Relaxed structures from a DFT study of these cases:
- P in place of one Si atom in the top plane of the Ni/Si-terminated NiSi(111) surface; axes b < a < c
- P in place of one Si atom 0.3 Å below the Ni/Si-terminated NiSi(111) surface; axes b < a < c
- P in place of one Si atom 2.5 Å below the Ni/Si-terminated NiSi(111) surface; axes b < a < c
- P in place of one Si atom 4.9 Å below the Ni/Si-terminated NiSi(111) surface; axes b < a < c

They can include metastable forms, forms that only their symmetry keeps from distorting, and reference structures, such as a clean host or a free molecule. Many lattices were held, and may come from another functional. Learned potentials proposed many of the starting structures, and made any amorphous part.

A slab (36 Ni, 1 P and 39 Si atoms), relaxed in rev-vdW-DF2 with the first 26 atoms held:
76
Lattice="10.154 0 0 -0.47 7.5943 0 0 0 24.3" pbc="T T F"
Si 8.977 0.833 5.5
Si 3.665 4.63 5.5
Ni 1.128 0.699 5.714
Ni 5.97 4.496 5.714
Si 5.958 2.223 5.849
Si 0.646 6.02 5.849
Si 3.379 1.497 5.925
Si 8.221 5.294 5.925
Ni 8.209 3.022 6.06
Ni 2.897 6.819 6.06
Si 0.36 2.887 6.274
Si 5.202 6.684 6.274
Ni 7.278 0.711 7.01
Ni 1.966 4.508 7.01
Ni 4.285 3.147 7.279
Ni 9.127 6.944 7.279
Si 1.049 0.97 8.015
Si 5.891 4.768 8.015
Ni 3.354 0.836 8.229
Ni 8.196 4.633 8.229
Si 5.605 1.635 8.44
Si 8.184 2.361 8.365
Si 0.293 5.432 8.44
Si 2.872 6.158 8.365
Ni 0.281 3.159 8.575
Ni 5.123 6.956 8.575
Si 2.585 3.022 8.78
Si 7.427 6.82 8.775
Ni 9.504 0.853 9.552
Ni 4.193 4.645 9.551
Ni 6.494 3.292 9.807
Ni 1.184 7.093 9.802
Si 3.245 1.141 10.522
Si 8.085 4.936 10.52
Ni 0.254 4.801 10.748
Ni 5.565 1.006 10.761
Si 7.814 1.774 10.947
Si 0.219 2.53 10.883
Si 2.506 5.57 10.939
Si 5.064 6.324 10.884
Ni 2.475 3.3 11.107
Ni 7.315 7.095 11.096
Si 4.793 3.177 11.33
Si 9.634 6.973 11.313
Ni 1.532 1.026 12.035
Ni 6.379 4.813 12.039
Ni 8.69 3.462 12.266
Ni 3.377 7.257 12.262
Si 5.429 1.269 13.095
Si 0.129 5.076 13.073
Ni 7.74 1.135 13.23
Ni 2.436 4.934 13.235
Si 2.422 2.657 13.438
Si 7.239 6.468 13.427
Si 9.983 1.961 13.481
Si 4.675 5.747 13.47
Ni 4.673 3.466 13.628
Ni 9.507 7.273 13.592
Si 6.996 3.309 13.777
Si 1.669 7.122 13.758
Ni 3.744 1.145 14.617
Ni 8.579 4.969 14.559
Ni 0.732 3.62 14.866
Ni 5.554 7.401 14.882
Si 7.547 1.38 15.635
Si 2.258 5.224 15.61
Ni 9.94 1.367 15.715
Ni 4.6 5.208 15.715
Si 9.36 6.72 15.947
Si 2.056 2.119 16.015
Si 4.463 2.966 15.987
Ni 6.681 3.618 15.962
Si 6.921 5.904 16.017
Ni 1.421 7.412 15.959
Si 8.957 3.364 16.244
P 3.677 7.167 16.331

A slab (36 Ni, 1 P and 39 Si atoms), relaxed in rev-vdW-DF2 with the first 26 atoms held:
76
Lattice="10.154 0 0 -0.47 7.5943 0 0 0 24.3" pbc="T T F"
Si 8.977 0.833 5.5
Si 3.665 4.63 5.5
Ni 1.128 0.699 5.714
Ni 5.97 4.496 5.714
Si 5.958 2.223 5.849
Si 0.646 6.02 5.849
Si 3.379 1.497 5.925
Si 8.221 5.294 5.925
Ni 8.209 3.022 6.06
Ni 2.897 6.819 6.06
Si 0.36 2.887 6.274
Si 5.202 6.684 6.274
Ni 7.278 0.711 7.01
Ni 1.966 4.508 7.01
Ni 4.285 3.147 7.279
Ni 9.127 6.944 7.279
Si 1.049 0.97 8.015
Si 5.891 4.768 8.015
Ni 3.354 0.836 8.229
Ni 8.196 4.633 8.229
Si 5.605 1.635 8.44
Si 8.184 2.361 8.365
Si 0.293 5.432 8.44
Si 2.872 6.158 8.365
Ni 0.281 3.159 8.575
Ni 5.123 6.956 8.575
Si 2.585 3.022 8.775
Si 7.428 6.819 8.769
Ni 4.191 4.649 9.549
Ni 9.505 0.851 9.56
Ni 6.494 3.294 9.802
Ni 1.175 7.089 9.811
Si 3.238 1.138 10.521
Si 8.085 4.937 10.519
Ni 5.562 1.007 10.747
Ni 0.25 4.802 10.759
Si 7.815 1.78 10.945
Si 0.224 2.527 10.889
Si 2.502 5.572 10.944
Si 5.059 6.326 10.881
Ni 2.469 3.298 11.096
Ni 7.306 7.1 11.083
Si 4.787 3.176 11.314
Si 9.625 6.971 11.345
Ni 1.532 1.011 12.049
Ni 6.371 4.815 12.027
Ni 8.695 3.467 12.273
Ni 3.389 7.262 12.263
Si 5.442 1.294 13.07
Si 0.138 5.062 13.087
Ni 7.741 1.143 13.224
Ni 2.444 4.924 13.229
Si 2.403 2.664 13.425
Si 7.25 6.469 13.396
Si 9.98 1.94 13.475
Si 4.68 5.754 13.471
Ni 4.67 3.475 13.602
Ni 9.527 7.246 13.657
Si 7 3.341 13.783
Si 1.702 7.094 13.772
Ni 3.739 1.164 14.549
Ni 8.591 5.001 14.594
Ni 0.713 3.581 14.874
Ni 5.555 7.415 14.859
Si 7.504 1.421 15.613
Si 2.224 5.161 15.625
Ni 9.886 1.336 15.704
Ni 4.588 5.167 15.697
Si 2.07 2.091 16.021
Si 4.481 2.929 15.957
Ni 6.694 3.644 15.975
Si 6.872 5.925 15.978
P 9.337 6.761 15.988
Ni 1.332 7.401 15.952
Si 3.616 7.163 16.245
Si 8.964 3.363 16.257

A slab (36 Ni, 1 P and 39 Si atoms), relaxed in rev-vdW-DF2 with the first 26 atoms held:
76
Lattice="10.154 0 0 -0.47 7.5943 0 0 0 24.3" pbc="T T F"
Si 8.977 0.833 5.5
Si 3.665 4.63 5.5
Ni 1.128 0.699 5.714
Ni 5.97 4.496 5.714
Si 5.958 2.223 5.849
Si 0.646 6.02 5.849
Si 3.379 1.497 5.925
Si 8.221 5.294 5.925
Ni 8.209 3.022 6.06
Ni 2.897 6.819 6.06
Si 0.36 2.887 6.274
Si 5.202 6.684 6.274
Ni 7.278 0.711 7.01
Ni 1.966 4.508 7.01
Ni 4.285 3.147 7.279
Ni 9.127 6.944 7.279
Si 1.049 0.97 8.015
Si 5.891 4.768 8.015
Ni 3.354 0.836 8.229
Ni 8.196 4.633 8.229
Si 5.605 1.635 8.44
Si 8.184 2.361 8.365
Si 0.293 5.432 8.44
Si 2.872 6.158 8.365
Ni 0.281 3.159 8.575
Ni 5.123 6.956 8.575
Si 2.585 3.022 8.774
Si 7.425 6.817 8.769
Ni 4.194 4.645 9.548
Ni 9.502 0.851 9.55
Ni 6.498 3.295 9.811
Ni 1.176 7.092 9.809
Si 3.235 1.142 10.517
Si 8.086 4.942 10.518
Ni 5.554 0.998 10.753
Ni 0.253 4.801 10.761
Si 7.809 1.766 10.943
Si 0.224 2.518 10.891
Si 2.508 5.567 10.918
Si 5.057 6.319 10.889
Ni 2.466 3.3 11.099
Ni 7.301 7.095 11.087
Si 4.789 3.171 11.319
Si 9.617 6.977 11.324
Ni 6.381 4.817 12.044
Ni 1.542 1.015 12.066
Ni 8.676 3.455 12.257
Ni 3.363 7.25 12.271
Si 5.44 1.279 13.081
Si 0.107 5.056 13.075
Ni 7.75 1.138 13.236
Ni 2.422 4.973 13.227
Si 2.381 2.719 13.425
Si 7.268 6.48 13.417
Si 9.971 1.972 13.494
Si 4.691 5.746 13.475
Ni 4.659 3.465 13.607
Ni 9.565 7.274 13.629
P 1.696 7.105 13.744
Si 6.989 3.32 13.783
Ni 3.688 1.162 14.522
Ni 8.568 4.983 14.565
Ni 0.704 3.631 14.882
Ni 5.554 7.409 14.865
Si 7.522 1.395 15.64
Ni 9.898 1.394 15.726
Si 2.235 5.169 15.658
Ni 4.588 5.177 15.706
Ni 1.348 7.403 15.871
Si 2.036 2.1 16.005
Si 4.427 2.937 15.964
Ni 6.647 3.605 15.967
Si 6.875 5.891 16.016
Si 9.262 6.757 15.986
Si 8.921 3.382 16.261
Si 3.631 7.183 16.263

A slab (36 Ni, 1 P and 39 Si atoms), relaxed in rev-vdW-DF2 with the first 26 atoms held:
76
Lattice="10.154 0 0 -0.47 7.5943 0 0 0 24.3" pbc="T T F"
Si 8.977 0.833 5.5
Si 3.665 4.63 5.5
Ni 1.128 0.699 5.714
Ni 5.97 4.496 5.714
Si 5.958 2.223 5.849
Si 0.646 6.02 5.849
Si 3.379 1.497 5.925
Si 8.221 5.294 5.925
Ni 8.209 3.022 6.06
Ni 2.897 6.819 6.06
Si 0.36 2.887 6.274
Si 5.202 6.684 6.274
Ni 7.278 0.711 7.01
Ni 1.966 4.508 7.01
Ni 4.285 3.147 7.279
Ni 9.127 6.944 7.279
Si 1.049 0.97 8.015
Si 5.891 4.768 8.015
Ni 3.354 0.836 8.229
Ni 8.196 4.633 8.229
Si 5.605 1.635 8.44
Si 8.184 2.361 8.365
Si 0.293 5.432 8.44
Si 2.872 6.158 8.365
Ni 0.281 3.159 8.575
Ni 5.123 6.956 8.575
Si 2.587 3.02 8.773
Si 7.421 6.823 8.776
Ni 9.51 0.851 9.572
Ni 4.2 4.654 9.556
Ni 6.488 3.292 9.802
Ni 1.175 7.09 9.824
Si 3.248 1.145 10.524
Si 8.072 4.921 10.517
Ni 5.573 1.008 10.757
Ni 0.247 4.834 10.766
Si 0.21 2.561 10.893
Si 2.53 5.574 10.945
Si 5.088 6.338 10.888
Si 7.811 1.792 10.957
Ni 2.465 3.302 11.094
Ni 7.369 7.103 11.118
Si 4.789 3.183 11.322
P 9.659 6.973 11.288
Ni 1.514 1.018 12.031
Ni 6.379 4.826 12.047
Ni 8.684 3.482 12.278
Ni 3.38 7.268 12.271
Si 5.437 1.29 13.084
Si 0.133 5.065 13.1
Ni 7.739 1.151 13.241
Ni 2.425 4.939 13.224
Si 2.395 2.668 13.423
Si 7.221 6.476 13.442
Si 9.973 1.972 13.491
Si 4.661 5.759 13.49
Ni 9.492 7.273 13.524
Ni 4.658 3.479 13.6
Si 6.981 3.323 13.793
Si 1.677 7.124 13.793
Ni 3.735 1.181 14.564
Ni 8.571 4.978 14.557
Ni 0.732 3.611 14.889
Ni 5.565 7.417 14.879
Si 7.547 1.394 15.644
Si 2.245 5.193 15.632
Ni 9.93 1.37 15.71
Ni 4.619 5.172 15.72
Si 9.351 6.731 15.901
Si 2.071 2.104 16.034
Si 4.487 2.936 15.962
Ni 6.699 3.618 15.989
Si 6.904 5.906 16.023
Ni 1.399 7.415 15.987
Si 8.967 3.371 16.257
Si 3.663 7.175 16.262
